Relaxed structures from a DFT study of Cu at the Σ5 (210)[001] symmetric tilt grain boundary in fcc Al

They can include metastable forms and reference structures, such as a clean host or a free molecule. Learned potentials proposed many of the starting structures, and made any amorphous part.

A periodic cell (Al160Cu), relaxed in r2SCAN with the first 25 atoms held:
161
Lattice="9.9866 4.4662 0 0 8.9323 0 0 0 29.5646" pbc="T T T"
Al 1.997 0.936 0
Al 0 5.402 0
Al 3.995 5.402 0
Al 7.989 5.402 0
Al 5.992 9.868 0
Al 1.997 3.582 1.27
Al 5.992 3.583 1.27
Al 0 8.049 1.27
Al 3.995 8.049 1.27
Al 7.989 8.049 1.27
Al 0 1.785 1.966
Al 1.997 6.252 1.966
Al 5.992 6.252 1.966
Al 3.995 10.718 1.966
Al 7.989 10.718 1.966
Al 0 1.785 27.598
Al 1.997 6.252 27.598
Al 5.992 6.252 27.598
Al 3.995 10.718 27.598
Al 7.989 10.718 27.598
Al 1.997 3.582 28.295
Al 5.992 3.583 28.295
Al 0 8.049 28.295
Al 3.995 8.049 28.295
Al 7.989 8.049 28.295
Al 0 4.486 2.897
Al 3.996 4.486 2.897
Al 7.99 4.487 2.896
Al 1.998 8.953 2.897
Al 5.994 8.953 2.896
Al 1.994 2.666 3.839
Al 3.994 7.132 3.838
Al 7.986 7.131 3.838
Al 5.992 11.597 3.838
Al 9.983 11.598 3.837
Al 1.994 5.361 4.686
Al 5.989 5.357 4.694
Al 9.984 5.359 4.691
Al 3.992 9.825 4.693
Al 7.987 9.823 4.694
Al 3.995 3.57 5.588
Al 1.997 8.036 5.587
Al 5.992 8.037 5.588
Al 9.985 8.037 5.589
Al 7.988 12.503 5.59
Al 1.997 1.769 6.482
Al 0 6.237 6.484
Al 3.997 6.236 6.484
Al 7.989 6.236 6.481
Al 5.995 10.701 6.482
Al 5.994 4.447 7.382
Al 1.999 4.45 7.364
Al 0.002 8.913 7.375
Al 3.997 8.911 7.375
Al 7.991 8.913 7.383
Al 4.002 2.655 8.268
Al 1.999 7.119 8.268
Al 6.001 7.128 8.272
Al 9.984 7.123 8.268
Al 7.987 11.593 8.274
Al 4.006 5.327 9.166
Al 7.99 5.324 9.166
Al 2.001 9.786 9.154
Al 6.001 9.791 9.166
Al 9.983 9.794 9.166
Al 2.004 3.55 10.014
Al 5.993 3.534 10.078
Al 0.001 7.999 10.059
Al 4.007 7.998 10.06
Al 8.003 8.001 10.077
Al 2.002 6.223 10.915
Al 6.005 6.236 10.927
Al 9.984 6.224 10.917
Al 4.008 10.69 10.916
Al 7.989 10.702 10.928
Al 2 8.871 11.834
Al 4.005 4.42 11.868
Al 7.972 4.409 11.856
Al 6.018 8.875 11.858
Al 9.984 8.887 11.869
Al 2.002 2.686 12.642
Al 0.014 7.119 12.797
Al 3.988 7.119 12.794
Al 8.006 7.124 12.84
Al 5.981 11.588 12.843
Al 2.004 5.314 13.505
Al 5.995 5.341 13.513
Al 9.959 5.299 13.486
Al 4.034 9.762 13.486
Al 8.001 9.806 13.513
Cu 2.004 1.564 14.794
Al 0.065 3.506 14.79
Al 3.952 3.507 14.789
Al 2.01 7.907 14.78
Al 5.981 8.011 14.789
Al 8.019 12.477 14.787
Al 1.998 5.336 16.069
Al 9.946 5.324 16.089
Al 5.987 5.368 16.063
Al 4.041 9.786 16.09
Al 7.991 9.834 16.064
Al 5.982 2.684 16.742
Al 8.007 7.15 16.743
Al 0.016 7.143 16.785
Al 3.99 7.143 16.787
Al 2 2.711 16.934
Al 4.003 4.447 17.712
Al 7.968 4.438 17.723
Al 2 8.901 17.735
Al 6.019 8.904 17.725
Al 9.983 8.914 17.71
Al 6 6.261 18.648
Al 7.986 10.727 18.648
Al 1.999 6.249 18.658
Al 9.981 6.249 18.659
Al 4.005 10.715 18.659
Al 5.989 3.557 19.501
Al -0.001 8.022 19.517
Al 4.003 8.021 19.516
Al 7.999 8.022 19.501
Al 2 3.573 19.563
Al 4.005 5.347 20.406
Al 7.989 5.343 20.407
Al 2.002 9.804 20.415
Al 6 9.811 20.407
Al 9.983 9.814 20.406
Al 4 2.671 21.305
Al 2 7.135 21.302
Al 5.999 7.143 21.298
Al 9.984 7.138 21.305
Al 7.987 11.61 21.298
Al 1.999 4.461 22.207
Al 5.992 4.46 22.19
Al 0.001 8.925 22.196
Al 3.995 8.923 22.196
Al 7.989 8.924 22.189
Al 1.998 1.777 23.089
Al 3.995 6.243 23.087
Al 7.988 6.244 23.09
Al 5.993 10.71 23.09
Al 9.984 10.71 23.086
Al 3.992 3.574 23.983
Al 7.987 3.575 23.982
Al 1.995 8.04 23.983
Al 5.99 8.041 23.983
Al 9.983 8.041 23.983
Al 1.996 5.362 24.88
Al 5.989 5.359 24.872
Al 9.985 5.361 24.875
Al 3.992 9.826 24.874
Al 7.987 9.824 24.873
Al 1.998 2.664 25.73
Al -0.001 7.13 25.731
Al 3.996 7.13 25.731
Al 7.988 7.13 25.73
Al 5.992 11.595 25.73
Al 3.994 4.484 26.668
Al 7.987 4.483 26.668
Al 1.996 8.95 26.666
Al 5.992 8.95 26.667
Al 9.985 8.949 26.668

A periodic cell (Al159Cu), relaxed in r2SCAN with the first 25 atoms held:
160
Lattice="9.9866 4.4662 0 0 8.9323 0 0 0 29.5646" pbc="T T T"
Al 1.997 0.936 0
Al 0 5.402 0
Al 3.995 5.402 0
Al 7.989 5.402 0
Al 5.992 9.868 0
Al 1.997 3.582 1.27
Al 5.992 3.583 1.27
Al 0 8.049 1.27
Al 3.995 8.049 1.27
Al 7.989 8.049 1.27
Al 0 1.785 1.966
Al 1.997 6.252 1.966
Al 5.992 6.252 1.966
Al 3.995 10.718 1.966
Al 7.989 10.718 1.966
Al 0 1.785 27.598
Al 1.997 6.252 27.598
Al 5.992 6.252 27.598
Al 3.995 10.718 27.598
Al 7.989 10.718 27.598
Al 1.997 3.582 28.295
Al 5.992 3.583 28.295
Al 0 8.049 28.295
Al 3.995 8.049 28.295
Al 7.989 8.049 28.295
Al 0 4.479 2.911
Al 3.995 4.48 2.91
Al 7.99 4.48 2.91
Al 1.998 8.947 2.91
Al 5.994 8.943 2.913
Al 1.995 2.655 3.854
Al 3.991 7.119 3.851
Al 7.989 7.122 3.854
Al 5.991 11.587 3.853
Al 9.985 11.587 3.852
Al 1.996 5.343 4.713
Al 5.99 5.346 4.71
Al 9.985 5.346 4.711
Al 3.992 9.811 4.709
Al 7.989 9.81 4.713
Al 0.002 3.549 5.616
Al 3.996 3.554 5.614
Al 1.998 8.018 5.61
Al 5.991 8.018 5.613
Al 7.99 12.485 5.612
Al 1.999 1.748 6.513
Al 0.001 6.211 6.508
Al 3.997 6.215 6.51
Al 7.991 6.215 6.513
Al 5.993 10.684 6.511
Al 2.002 4.418 7.416
Al 5.997 4.426 7.409
Al 0.003 8.887 7.405
Al 3.996 8.891 7.412
Al 7.99 8.883 7.417
Al 0.007 2.625 8.322
Al 3.997 2.631 8.315
Al 2.004 7.093 8.303
Al 6 7.096 8.314
Al 7.991 11.562 8.302
Al 0.006 5.286 9.199
Al 4.001 5.293 9.21
Al 8.006 5.29 9.217
Al 1.993 9.757 9.219
Al 5.997 9.759 9.21
Al 1.995 3.488 10.137
Al 6 3.506 10.108
Al 0.007 7.959 10.086
Al 4.003 7.971 10.107
Al 8.006 7.954 10.135
Al 0.005 1.706 11.023
Al 1.998 6.202 10.958
Al 6.009 6.194 10.965
Al 3.993 10.663 10.966
Al 8.002 10.67 10.957
Al 0.005 4.371 11.9
Al 3.977 4.357 11.904
Al 8.014 4.386 11.918
Al 1.984 8.848 11.921
Al 6.021 8.821 11.904
Al 0.008 7.089 12.831
Al 3.987 7.093 12.836
Al 6.01 11.56 12.836
Al 1.901 2.537 12.96
Al 8.095 7.002 12.965
Cu 0.008 0.664 13.399
Al 1.997 5.275 13.516
Al 5.971 5.299 13.508
Al 8.002 9.742 13.515
Al 4.03 9.765 13.507
Al 8.032 3.591 14.75
Al 3.991 3.532 14.775
Al 0.003 3.651 14.836
Al 6.012 7.995 14.773
Al 1.973 8.06 14.751
Al 0 0.985 15.832
Al 2.004 5.435 16.047
Al 5.982 5.396 16.044
Al 3.998 9.864 16.044
Al 7.978 9.899 16.046
Al 1.996 2.739 16.718
Al 5.99 2.736 16.743
Al 0.002 7.221 16.728
Al 4 7.203 16.743
Al 7.997 7.203 16.717
Al 8.019 4.515 17.623
Al 1.969 8.981 17.625
Al 0.001 4.516 17.675
Al 3.99 4.495 17.679
Al 5.997 8.961 17.678
Al 0.001 1.841 18.551
Al 3.991 1.844 18.609
Al 1.996 6.325 18.614
Al 5.996 6.31 18.609
Al 7.991 10.791 18.613
Al 1.996 3.611 19.463
Al 6 3.617 19.464
Al 0.002 8.088 19.459
Al 3.992 8.084 19.464
Al 7.996 8.079 19.462
Al 1.995 0.928 20.349
Al 7.997 5.394 20.349
Al 0.002 5.396 20.366
Al 3.997 5.393 20.364
Al 5.996 9.861 20.365
Al 0 2.714 21.245
Al 3.998 2.718 21.259
Al 1.997 7.188 21.262
Al 5.99 7.185 21.259
Al 7.992 11.654 21.261
Al -0.001 0.033 22.156
Al 1.996 4.496 22.159
Al 5.994 4.498 22.159
Al 3.993 8.965 22.159
Al 7.989 8.963 22.157
Al 1.996 1.81 23.053
Al 3.992 6.277 23.059
Al 7.989 6.277 23.054
Al 5.992 10.742 23.06
Al 9.985 10.743 23.058
Al 3.993 3.6 23.956
Al 7.987 3.602 23.958
Al 1.994 8.068 23.958
Al 5.988 8.067 23.956
Al 9.983 8.066 23.953
Al 1.993 5.381 24.853
Al 5.991 5.381 24.853
Al 9.983 5.381 24.853
Al 3.992 9.848 24.854
Al 7.986 9.847 24.853
Al 1.997 2.679 25.714
Al 0 7.146 25.716
Al 3.994 7.146 25.716
Al 7.99 7.146 25.715
Al 5.993 11.611 25.716
Al -0.001 4.49 26.654
Al 3.994 4.49 26.655
Al 7.988 4.491 26.655
Al 1.997 8.958 26.654
Al 5.991 8.957 26.654

A periodic cell (Al159Cu), relaxed in r2SCAN with the first 25 atoms held:
160
Lattice="9.9866 4.4662 0 0 8.9323 0 0 0 29.5646" pbc="T T T"
Al 1.997 0.936 0
Al 0 5.402 0
Al 3.995 5.402 0
Al 7.989 5.402 0
Al 5.992 9.868 0
Al 1.997 3.582 1.27
Al 5.992 3.583 1.27
Al 0 8.049 1.27
Al 3.995 8.049 1.27
Al 7.989 8.049 1.27
Al 0 1.785 1.966
Al 1.997 6.252 1.966
Al 5.992 6.252 1.966
Al 3.995 10.718 1.966
Al 7.989 10.718 1.966
Al 0 1.785 27.598
Al 1.997 6.252 27.598
Al 5.992 6.252 27.598
Al 3.995 10.718 27.598
Al 7.989 10.718 27.598
Al 1.997 3.582 28.295
Al 5.992 3.583 28.295
Al 0 8.049 28.295
Al 3.995 8.049 28.295
Al 7.989 8.049 28.295
Al 0.001 4.484 2.908
Al 3.997 4.488 2.904
Al 7.991 4.487 2.906
Al 1.998 8.952 2.906
Al 5.993 8.952 2.904
Al 1.997 2.665 3.85
Al 3.992 7.134 3.846
Al 7.987 7.133 3.85
Al 5.991 11.601 3.847
Al 9.985 11.598 3.847
Al 1.997 5.361 4.707
Al 5.991 5.364 4.703
Al 9.984 5.361 4.704
Al 3.993 9.829 4.705
Al 7.986 9.826 4.705
Al 0.001 3.57 5.611
Al 3.996 3.575 5.606
Al 7.989 3.575 5.604
Al 1.998 8.04 5.603
Al 5.994 8.039 5.606
Al 1.996 1.773 6.51
Al 0.001 6.241 6.5
Al 3.994 6.242 6.5
Al 7.997 6.24 6.512
Al 5.995 10.706 6.502
Al 1.995 4.449 7.406
Al 6 4.453 7.403
Al 0.002 8.916 7.388
Al 3.992 8.921 7.4
Al 7.997 8.915 7.405
Al 0.007 2.654 8.334
Al 3.995 2.664 8.298
Al 1.996 7.142 8.297
Al 6.003 7.126 8.298
Al 7.999 11.61 8.299
Al 1.973 0.884 9.216
Al 0.005 5.349 9.182
Al 3.992 5.328 9.187
Al 8.028 5.348 9.213
Al 6.005 9.796 9.189
Al 1.979 3.523 10.095
Al 6.007 3.552 10.085
Al 3.994 8.018 10.086
Al 8.021 7.985 10.102
Al 0.009 8.058 10.106
Cu 0.009 1.795 10.909
Al 1.994 6.244 10.937
Al 5.983 6.244 10.932
Al 4.018 10.712 10.933
Al 8.008 10.707 10.939
Al 0.002 4.375 11.859
Al 3.995 4.419 11.877
Al 8.004 4.446 11.867
Al 1.992 8.916 11.863
Al 6.001 8.886 11.876
Al 1.988 2.649 12.787
Al 0.005 7.129 12.817
Al 3.99 7.127 12.814
Al 8.002 7.114 12.784
Al 6.005 11.593 12.819
Al 0.005 0.9 13.441
Al 1.987 5.311 13.5
Al 5.998 5.333 13.499
Al 3.998 9.803 13.498
Al 8.01 9.782 13.501
Al 0.007 3.511 14.775
Al 3.999 3.516 14.774
Al 2.004 7.985 14.766
Al 6.004 7.981 14.775
Al 7.996 12.449 14.766
Al 1.992 5.336 16.044
Al 5.99 5.338 16.044
Al 9.982 5.34 16.012
Al 3.988 9.806 16.043
Al 7.986 9.802 16.045
Al 1.996 2.67 16.744
Al 0 7.14 16.735
Al 3.995 7.136 16.741
Al 7.992 7.136 16.746
Al 5.994 11.602 16.74
Al 3.993 4.438 17.682
Al 7.993 4.439 17.675
Al 1.992 8.906 17.674
Al 5.991 8.906 17.681
Al 9.985 8.906 17.682
Al 3.994 1.791 18.617
Al 1.996 6.258 18.617
Al 5.991 6.256 18.618
Al 9.985 6.254 18.611
Al 7.989 10.724 18.618
Al 1.999 3.56 19.477
Al 5.995 3.56 19.476
Al 0.001 8.027 19.476
Al 3.995 8.027 19.477
Al 7.991 8.026 19.48
Al 0.002 5.346 20.372
Al 3.996 5.346 20.373
Al 7.991 5.345 20.372
Al 2 9.81 20.372
Al 5.995 9.813 20.375
Al -0.001 2.674 21.269
Al 3.995 2.676 21.271
Al 1.997 7.143 21.27
Al 5.992 7.142 21.27
Al 7.99 11.608 21.27
Al 1.996 4.46 22.168
Al 5.993 4.461 22.168
Al 3.994 8.928 22.168
Al 7.988 8.926 22.169
Al 9.985 13.392 22.168
Al 1.996 1.779 23.065
Al 3.993 6.246 23.066
Al 7.988 6.245 23.066
Al 5.991 10.712 23.066
Al 9.985 10.711 23.066
Al 3.991 3.575 23.963
Al 7.986 3.576 23.964
Al 1.994 8.042 23.963
Al 5.989 8.041 23.964
Al 9.983 8.041 23.964
Al 1.994 5.361 24.859
Al 5.99 5.361 24.86
Al 9.984 5.361 24.859
Al 3.992 9.828 24.86
Al 7.986 9.828 24.86
Al 1.998 2.665 25.719
Al 0 7.131 25.719
Al 3.994 7.131 25.72
Al 7.989 7.13 25.72
Al 5.992 11.598 25.719
Al -0.001 4.483 26.657
Al 3.993 4.483 26.658
Al 7.988 4.483 26.656
Al 5.991 8.948 26.657
Al 1.997 8.95 26.657

A periodic cell (Al160Cu), relaxed in r2SCAN with the first 25 atoms held:
161
Lattice="9.9866 4.4662 0 0 8.9323 0 0 0 29.5646" pbc="T T T"
Al 1.997 0.936 0
Al 0 5.402 0
Al 3.995 5.402 0
Al 7.989 5.402 0
Al 5.992 9.868 0
Al 1.997 3.582 1.27
Al 5.992 3.583 1.27
Al 0 8.049 1.27
Al 3.995 8.049 1.27
Al 7.989 8.049 1.27
Al 0 1.785 1.966
Al 1.997 6.252 1.966
Al 5.992 6.252 1.966
Al 3.995 10.718 1.966
Al 7.989 10.718 1.966
Al 0 1.785 27.598
Al 1.997 6.252 27.598
Al 5.992 6.252 27.598
Al 3.995 10.718 27.598
Al 7.989 10.718 27.598
Al 1.997 3.582 28.295
Al 5.992 3.583 28.295
Al 0 8.049 28.295
Al 3.995 8.049 28.295
Al 7.989 8.049 28.295
Al 0 4.479 2.896
Al 3.995 4.479 2.895
Al 7.991 4.479 2.895
Al 1.999 8.945 2.898
Al 5.992 8.946 2.894
Al 1.996 2.653 3.836
Al 3.995 7.119 3.836
Al 7.987 7.119 3.833
Al 5.993 11.585 3.832
Al 9.985 11.586 3.836
Al 0 0.874 4.688
Al 1.995 5.344 4.679
Al 5.991 5.342 4.688
Al 3.994 9.806 4.688
Al 7.989 9.808 4.688
Al -0.001 3.549 5.581
Al 3.999 3.549 5.58
Al 1.999 8.012 5.584
Al 5.997 8.019 5.582
Al 7.989 12.484 5.585
Al 2.001 1.74 6.471
Al 0.001 6.213 6.481
Al 3.998 6.213 6.479
Al 7.99 6.212 6.474
Al 6 10.678 6.476
Al 2.001 4.43 7.343
Al 5.991 4.418 7.374
Al 0.004 8.88 7.372
Al 4 8.879 7.373
Al 8.001 8.884 7.376
Al 0.005 2.622 8.255
Al 4.002 2.621 8.254
Al 2.003 7.091 8.277
Al 5.997 7.095 8.269
Al 7.998 11.558 8.272
Al 2.005 9.748 9.142
Al 0.009 5.298 9.166
Al 3.998 5.298 9.166
Al 7.991 5.285 9.155
Al 6.008 9.753 9.151
Al 2.007 3.529 9.963
Al 5.995 3.489 10.049
Al 0.029 7.973 10.085
Al 3.985 7.972 10.086
Al 8.006 7.955 10.051
Al 0.006 1.72 10.902
Al 5.989 6.191 10.916
Al 4.011 10.649 10.899
Al 8.011 10.656 10.917
Al 2.004 6.196 10.96
Al 0.003 4.33 11.849
Al 4.009 4.334 11.844
Al 7.97 4.359 11.816
Al 6.026 8.825 11.818
Al 2.006 8.901 11.924
Cu 2.018 2.633 12.269
Al 0.061 7.03 12.835
Al 3.946 7.036 12.833
Al 7.974 7.095 12.791
Al 6.024 11.563 12.792
Al 2.007 4.971 13.502
Al 9.847 5.233 13.478
Al 6.006 5.303 13.498
Al 4.149 9.717 13.472
Al 7.993 9.767 13.498
Al 1.999 1.887 14.552
Al 2.008 7.963 14.783
Al 6.006 7.979 14.785
Al 7.995 12.448 14.787
Al 4.174 3.595 14.856
Al 9.828 8.079 14.868
Al 2 5.375 16.036
Al 6.016 5.409 16.065
Al 9.933 5.4 16.067
Al 4.047 9.862 16.067
Al 7.963 9.877 16.067
Al 6.005 2.725 16.812
Al 0.014 7.191 16.755
Al 3.992 7.191 16.758
Al 7.981 7.193 16.813
Al 2.001 2.767 16.976
Al 4.007 4.509 17.722
Al 7.984 4.479 17.732
Al 6.003 8.947 17.732
Al 1.999 8.956 17.704
Al 9.98 8.978 17.723
Al 1.999 6.303 18.639
Al 4.007 1.83 18.665
Al 5.988 6.296 18.658
Al 9.98 6.299 18.665
Al 7.999 10.764 18.659
Al 5.99 3.601 19.521
Al 0.005 8.07 19.508
Al 3.995 8.069 19.504
Al 7.997 8.066 19.52
Al 1.998 3.623 19.578
Al 2.002 0.913 20.409
Al 0 5.391 20.413
Al 4.001 5.39 20.412
Al 7.986 5.379 20.412
Al 6.003 9.846 20.412
Al 4.001 2.705 21.312
Al 1.999 7.173 21.297
Al 5.994 7.178 21.303
Al 9.984 7.171 21.312
Al 7.991 11.644 21.304
Al 0.002 0.022 22.192
Al 1.999 4.492 22.212
Al 5.991 4.491 22.199
Al 3.994 8.953 22.193
Al 7.991 8.955 22.196
Al 1.996 1.802 23.09
Al 3.994 6.27 23.088
Al 7.988 6.269 23.091
Al 5.993 10.735 23.091
Al 9.984 10.737 23.087
Al 3.991 3.595 23.986
Al 7.987 3.597 23.984
Al 1.994 8.061 23.982
Al 5.989 8.062 23.984
Al 9.984 8.061 23.987
Al 1.996 5.377 24.883
Al 5.989 5.375 24.877
Al 9.985 5.376 24.875
Al 3.992 9.841 24.875
Al 7.988 9.84 24.876
Al 1.998 2.675 25.73
Al 0 7.143 25.731
Al 3.995 7.142 25.731
Al 7.988 7.141 25.731
Al 5.992 11.607 25.732
Al 3.994 4.489 26.67
Al 7.987 4.491 26.67
Al 1.996 8.956 26.667
Al 5.991 8.957 26.669
Al 9.985 8.955 26.67

A periodic cell (Al159Cu), relaxed in r2SCAN with the first 25 atoms held:
160
Lattice="9.9866 4.4662 0 0 8.9323 0 0 0 29.5646" pbc="T T T"
Al 1.997 0.936 0
Al 0 5.402 0
Al 3.995 5.402 0
Al 7.989 5.402 0
Al 5.992 9.868 0
Al 1.997 3.582 1.27
Al 5.992 3.583 1.27
Al 0 8.049 1.27
Al 3.995 8.049 1.27
Al 7.989 8.049 1.27
Al 0 1.785 1.966
Al 1.997 6.252 1.966
Al 5.992 6.252 1.966
Al 3.995 10.718 1.966
Al 7.989 10.718 1.966
Al 0 1.785 27.598
Al 1.997 6.252 27.598
Al 5.992 6.252 27.598
Al 3.995 10.718 27.598
Al 7.989 10.718 27.598
Al 1.997 3.582 28.295
Al 5.992 3.583 28.295
Al 0 8.049 28.295
Al 3.995 8.049 28.295
Al 7.989 8.049 28.295
Al 0.001 4.489 2.906
Al 3.995 4.489 2.905
Al 7.99 4.488 2.906
Al 1.999 8.954 2.907
Al 5.992 8.956 2.903
Al 1.996 2.669 3.848
Al 3.994 7.136 3.848
Al 7.987 7.137 3.848
Al 5.99 11.601 3.848
Al 9.984 11.601 3.847
Al 1.997 5.364 4.707
Al 5.989 5.367 4.703
Al 9.985 5.366 4.701
Al 3.994 9.833 4.703
Al 7.985 9.831 4.707
Al -0.001 3.581 5.603
Al 3.997 3.58 5.604
Al 7.986 3.579 5.604
Al 2.001 8.046 5.604
Al 5.992 8.047 5.604
Al 2 1.781 6.5
Al 0 6.247 6.5
Al 3.997 6.247 6.507
Al 7.989 6.249 6.5
Al 5.993 10.711 6.509
Al 1.999 4.458 7.411
Al 5.993 4.46 7.403
Al 0.004 8.93 7.389
Al 3.998 8.928 7.401
Al 7.994 8.926 7.41
Al 0.003 2.671 8.284
Al 3.996 2.674 8.301
Al 2.004 7.142 8.299
Al 6.001 7.14 8.302
Al 7.992 11.608 8.298
Al 0.005 5.341 9.196
Al 3.995 5.335 9.206
Al 7.994 5.356 9.192
Al 2.002 9.821 9.192
Al 6.001 9.8 9.206
Al 1.975 3.573 10.124
Al 5.993 3.555 10.1
Al 0.007 8.046 10.066
Al 4.006 8.021 10.1
Al 8.026 8.04 10.119
Al 3.997 1.79 10.95
Al 1.99 6.243 10.937
Al 6.002 6.257 10.947
Al 8.008 10.706 10.939
Al 0.008 1.827 10.955
Cu 0.002 4.512 11.752
Al 3.996 4.421 11.915
Al 7.996 4.426 11.871
Al 1.999 8.893 11.87
Al 5.999 8.886 11.911
Al 1.953 2.663 12.804
Al 0.001 7.127 12.755
Al 3.967 7.1 12.837
Al 8.043 7.129 12.805
Al 6.024 11.566 12.841
Al 0.005 0.837 13.518
Al 1.879 5.274 13.465
Al 6.016 5.329 13.509
Al 8.114 9.744 13.466
Al 3.982 9.792 13.509
Al 0.01 3.462 14.793
Al 3.998 3.509 14.773
Al 1.984 7.949 14.772
Al 6.002 7.973 14.77
Al 8.015 12.42 14.771
Al 1.992 5.321 16.022
Al 7.988 9.786 16.021
Al 5.99 5.327 16.05
Al 9.983 5.309 16.063
Al 3.987 9.794 16.051
Al 3.991 7.123 16.732
Al 5.999 11.59 16.733
Al 1.998 2.655 16.758
Al 0.001 7.114 16.756
Al 7.991 7.12 16.756
Al -0.001 4.423 17.68
Al 3.993 4.429 17.679
Al 7.985 4.422 17.69
Al 1.999 8.888 17.69
Al 5.992 8.895 17.677
Al 0 1.777 18.629
Al 2 6.239 18.614
Al 5.99 6.247 18.62
Al 3.997 10.714 18.621
Al 7.987 10.707 18.613
Al 2 3.55 19.481
Al 5.992 3.549 19.479
Al 0.001 8.012 19.483
Al 3.999 8.014 19.478
Al 7.99 8.016 19.482
Al 0.002 5.334 20.373
Al 3.997 5.335 20.376
Al 7.989 5.335 20.377
Al 2.002 9.802 20.378
Al 5.995 9.801 20.376
Al 0 2.667 21.275
Al 3.994 2.667 21.274
Al 1.998 7.132 21.27
Al 5.993 7.132 21.273
Al 7.989 11.598 21.27
Al 1.997 4.453 22.171
Al 5.991 4.452 22.17
Al -0.001 8.919 22.172
Al 3.995 8.919 22.169
Al 7.989 8.919 22.171
Al 1.997 1.773 23.068
Al 3.995 6.238 23.068
Al 7.987 6.239 23.069
Al 5.991 10.705 23.069
Al 9.985 10.704 23.067
Al 3.992 3.57 23.965
Al 1.995 8.036 23.964
Al 5.99 8.037 23.966
Al 9.983 8.037 23.967
Al 7.985 12.502 23.965
Al 1.996 5.358 24.861
Al 5.989 5.358 24.861
Al 9.984 5.357 24.861
Al 3.992 9.824 24.861
Al 7.986 9.823 24.861
Al 1.998 2.662 25.72
Al 0 7.128 25.72
Al 3.996 7.127 25.721
Al 7.989 7.128 25.72
Al 5.991 11.594 25.721
Al 3.993 4.482 26.658
Al 7.989 4.481 26.657
Al 1.997 8.948 26.657
Al 5.992 8.947 26.658
Al 9.986 8.947 26.658

A periodic cell (Al159Cu), relaxed in r2SCAN with the first 25 atoms held:
160
Lattice="9.9866 4.4662 0 0 8.9323 0 0 0 29.5646" pbc="T T T"
Al 1.997 0.936 0
Al 0 5.402 0
Al 3.995 5.402 0
Al 7.989 5.402 0
Al 5.992 9.868 0
Al 1.997 3.582 1.27
Al 5.992 3.583 1.27
Al 0 8.049 1.27
Al 3.995 8.049 1.27
Al 7.989 8.049 1.27
Al 0 1.785 1.966
Al 1.997 6.252 1.966
Al 5.992 6.252 1.966
Al 3.995 10.718 1.966
Al 7.989 10.718 1.966
Al 0 1.785 27.598
Al 1.997 6.252 27.598
Al 5.992 6.252 27.598
Al 3.995 10.718 27.598
Al 7.989 10.718 27.598
Al 1.997 3.582 28.295
Al 5.992 3.583 28.295
Al 0 8.049 28.295
Al 3.995 8.049 28.295
Al 7.989 8.049 28.295
Al 0 4.485 2.906
Al 3.996 4.486 2.906
Al 7.99 4.485 2.905
Al 1.998 8.951 2.907
Al 5.992 8.952 2.905
Al 1.996 2.666 3.847
Al 3.994 7.13 3.849
Al 7.986 7.131 3.845
Al 5.992 11.596 3.846
Al 9.985 11.597 3.849
Al 1.995 5.359 4.701
Al 5.991 5.359 4.706
Al 9.983 5.359 4.702
Al 3.994 9.824 4.702
Al 7.986 9.824 4.706
Al 3.998 3.57 5.603
Al 7.988 3.572 5.605
Al 1.998 8.034 5.602
Al 5.995 8.038 5.604
Al 9.984 8.037 5.602
Al 1.998 1.77 6.49
Al 3.997 6.236 6.504
Al 7.988 6.238 6.501
Al 5.996 10.704 6.503
Al 9.984 10.703 6.505
Al 1.999 4.449 7.389
Al 5.994 4.448 7.408
Al 4.003 8.911 7.396
Al 7.993 8.914 7.409
Al 9.985 13.379 7.395
Al 0 2.662 8.293
Al 4.004 2.66 8.295
Al 2.002 7.122 8.296
Al 6 7.13 8.302
Al 7.992 11.595 8.302
Al 0.003 5.325 9.203
Al 4 5.325 9.204
Al 7.99 5.328 9.203
Al 2.002 9.788 9.152
Al 6.004 9.794 9.202
Al 2.002 3.544 10.066
Al 6.009 3.544 10.118
Al 0.008 8.009 10.094
Al 4.002 8.007 10.093
Al 7.988 8.008 10.115
Al 0.02 1.773 10.924
Al 3.99 10.704 10.928
Al 2.003 6.237 10.96
Al 5.991 6.242 10.96
Al 8.004 10.71 10.961
Al 2.005 8.91 11.84
Al 0.017 4.365 11.897
Al 3.986 4.368 11.897
Al 8.035 4.432 11.933
Al 5.956 8.897 11.933
Cu 2.005 2.65 12.527
Al 7.984 7.111 12.845
Al 6.005 11.577 12.849
Al 0.045 7.129 12.854
Al 3.958 7.128 12.856
Al 0.14 0.97 13.501
Al 1.999 5.178 13.498
Al 5.971 5.318 13.512
Al 8.021 9.784 13.512
Al 3.87 9.9 13.5
Al 0.025 3.526 14.781
Al 3.969 3.518 14.78
Al 2.001 7.972 14.793
Al 5.982 7.985 14.779
Al 8.01 12.453 14.781
Al 1.995 5.343 16.04
Al 9.981 5.348 16.042
Al 3.986 9.818 16.043
Al 5.99 5.346 16.055
Al 7.976 9.815 16.055
Al 5.993 2.682 16.749
Al 0.001 7.142 16.744
Al 3.991 7.143 16.744
Al 7.985 7.147 16.747
Al 1.996 2.678 16.774
Al 3.994 4.448 17.689
Al 7.988 4.447 17.685
Al 1.993 8.909 17.687
Al 5.987 8.915 17.684
Al 9.983 8.916 17.688
Al 3.995 1.798 18.624
Al 1.996 6.262 18.623
Al 5.991 6.265 18.624
Al 9.982 6.263 18.622
Al 7.985 10.733 18.624
Al 1.998 3.568 19.488
Al 5.993 3.568 19.483
Al 0 8.033 19.482
Al 3.995 8.033 19.481
Al 7.989 8.034 19.483
Al 0.001 5.354 20.378
Al 3.996 5.353 20.378
Al 7.988 5.352 20.378
Al 1.998 9.818 20.379
Al 5.994 9.819 20.379
Al -0.001 2.682 21.275
Al 3.994 2.682 21.276
Al 1.996 7.149 21.275
Al 5.991 7.149 21.275
Al 7.988 11.615 21.276
Al 1.995 4.466 22.175
Al 5.991 4.466 22.173
Al 9.985 4.466 22.171
Al 3.993 8.933 22.172
Al 7.988 8.933 22.172
Al 1.995 1.784 23.07
Al 7.988 6.25 23.069
Al 3.992 6.251 23.069
Al 5.991 10.716 23.07
Al 9.984 10.717 23.069
Al 3.991 3.581 23.967
Al 7.986 3.58 23.967
Al 1.994 8.047 23.967
Al 5.988 8.046 23.967
Al 9.983 8.045 23.967
Al 1.994 5.364 24.862
Al 5.989 5.364 24.862
Al 9.983 5.365 24.862
Al 3.992 9.831 24.862
Al 7.986 9.831 24.863
Al 1.997 2.667 25.721
Al 0 7.133 25.72
Al 3.994 7.133 25.72
Al 7.99 7.133 25.721
Al 5.992 11.6 25.721
Al 3.993 4.484 26.659
Al 7.988 4.485 26.658
Al 9.985 8.95 26.658
Al 1.996 8.951 26.658
Al 5.991 8.951 26.659
